Relaxed crystal structures

Ba2BiMgO6 (Fm-3m), relaxed in r2SCAN+rVV10:
{"group": "Fm-3m", "cell": {"a": 8.31}, "sites": [["Ba", "8c", 0.25, 0.25, 0.25], ["Mg", "4b", 0.5, 0.5, 0.5], ["Bi", "4a", 0, 0, 0], ["O", "24e", 0.2508, 0, 0]]}

Ba2BiHgO6 (Fm-3m), relaxed in r2SCAN+rVV10:
{"group": "Fm-3m", "cell": {"a": 8.535}, "sites": [["Ba", "8c", 0.25, 0.25, 0.25], ["Hg", "4b", 0.5, 0.5, 0.5], ["Bi", "4a", 0, 0, 0], ["O", "24e", 0.2442, 0, 0]]}

Ba2BiCdO6 (Fm-3m), relaxed in r2SCAN+rVV10:
{"group": "Fm-3m", "cell": {"a": 8.476}, "sites": [["Ba", "8c", 0.25, 0.25, 0.25], ["Cd", "4b", 0.5, 0.5, 0.5], ["Bi", "4a", 0, 0, 0], ["O", "24e", 0.2445, 0, 0]]}

Ba2BiCdO6 (R-3), relaxed in r2SCAN+rVV10:
{"group": "R-3", "cell": {"a": 6.02, "c": 14.574}, "sites": [["Ba", "6c", 0, 0, 0.2503], ["Cd", "3b", 0, 0, 0.5], ["Bi", "3a", 0, 0, 0], ["O", "18f", 0.1999, 0.3249, 0.0815]]}

Ba4Bi2CdZnO12 (R-3m), relaxed in r2SCAN+rVV10:
{"group": "R-3m", "cell": {"a": 5.911, "c": 29.003}, "sites": [["Ba", "6c", 0, 0, 0.1257], ["Ba", "6c", 0, 0, 0.3761], ["Cd", "3a", 0, 0, 0], ["Zn", "3b", 0, 0, 0.5], ["Bi", "6c", 0, 0, 0.2475], ["O", "18h", 0.8299, 0.1701, 0.0434], ["O", "18h", 0.8353, 0.1647, 0.5406]]}

KBaBiCdO6 (F-43m), relaxed in r2SCAN+rVV10:
{"group": "F-43m", "cell": {"a": 8.489}, "sites": [["Ba", "4c", 0.25, 0.25, 0.25], ["K", "4d", 0.75, 0.75, 0.75], ["Cd", "4b", 0.5, 0.5, 0.5], ["Bi", "4a", 0, 0, 0], ["O", "24f", 0.2439, 0, 0]]}

Ba2BiCdO6 (Pm), relaxed in r2SCAN+rVV10:
{"group": "Pm", "cell": {"a": 6.131, "b": 6.081, "c": 8.524, "beta": 89.95}, "sites": [["Bi", "1a", 0, 0, 0], ["Bi", "1b", 0.5016, 0.5, 0.5038], ["Cd", "1b", 0.5392, 0.5, 0.0006], ["Cd", "1a", 0.0074, 0, 0.5037], ["Ba", "1a", 0.5169, 0, 0.2833], ["Ba", "1a", 0.5033, 0, 0.7318], ["Ba", "1b", -0.0067, 0.5, 0.2693], ["Ba", "1b", 0.0073, 0.5, 0.7325], ["O", "2c", 0.3445, 0.1285, 0.0136], ["O", "2c", 0.8325, 0.2839, 0.9883], ["O", "1a", 0.9955, 0, 0.2399], ["O", "1a", 0.0552, 0, 0.7633], ["O", "2c", 0.7492, 0.2626, 0.5143], ["O", "2c", 0.2672, 0.2552, 0.4907], ["O", "1b", 0.456, 0.5, 0.7553], ["O", "1b", 0.5196, 0.5, 0.2527]]}

Ba2BiCdO6 (Amm2), relaxed in r2SCAN+rVV10:
{"group": "Amm2", "cell": {"a": 8.592, "b": 8.757, "c": 8.362}, "sites": [["Ba", "4d", 0, 0.2243, 0], ["Ba", "4e", 0.5, 0.2434, 0.0032], ["Bi", "4c", 0.2574, 0, 0.2635], ["Cd", "4c", 0.2549, 0, 0.7473], ["O", "2a", 0, 0, 0.2673], ["O", "2a", 0, 0, 0.5983], ["O", "2a", 0, 0, 0.7752], ["O", "2b", 0.5, 0, 0.211], ["O", "4c", 0.2435, 0, 0.0103], ["O", "4c", 0.3296, 0, 0.5054], ["O", "8f", 0.2581, 0.2391, 0.2643]]}

Ba2BiCdO6 (P1), relaxed in r2SCAN+rVV10:
{"group": "P1", "cell": {"a": 6.148, "b": 6.057, "c": 8.542, "alpha": 90.71, "beta": 90.24, "gamma": 89.69}, "sites": [["Bi", "1a", 0, 0, 0], ["Bi", "1a", 0.5138, 0.5228, 0.4929], ["Cd", "1a", 0.5581, 0.5133, -0.0033], ["Cd", "1a", 0.0169, 0.0162, 0.493], ["Ba", "1a", 0.5105, 0.0189, 0.2648], ["Ba", "1a", 0.5262, 0.0342, 0.7144], ["Ba", "1a", 1.0194, 0.51, 0.2643], ["Ba", "1a", 0.0123, 0.511, 0.7165], ["O", "1a", 0.3187, 0.1726, -0.011], ["O", "1a", 0.3604, 0.9192, 0.9776], ["O", "1a", 0.7761, 0.2334, 0.0552], ["O", "1a", 0.8855, 0.6844, 0.9886], ["O", "1a", 0.0663, 0.9675, 0.2339], ["O", "1a", -0.0175, 0.0459, 0.7626], ["O", "1a", 0.7573, 0.76, 0.4906], ["O", "1a", 0.7626, 0.2835, 0.4775], ["O", "1a", 0.2712, 0.7593, 0.5229], ["O", "1a", 0.2806, 0.2721, 0.4931], ["O", "1a", 0.5324, 0.5022, 0.7438], ["O", "1a", 0.4699, 0.5487, 0.2429]]}
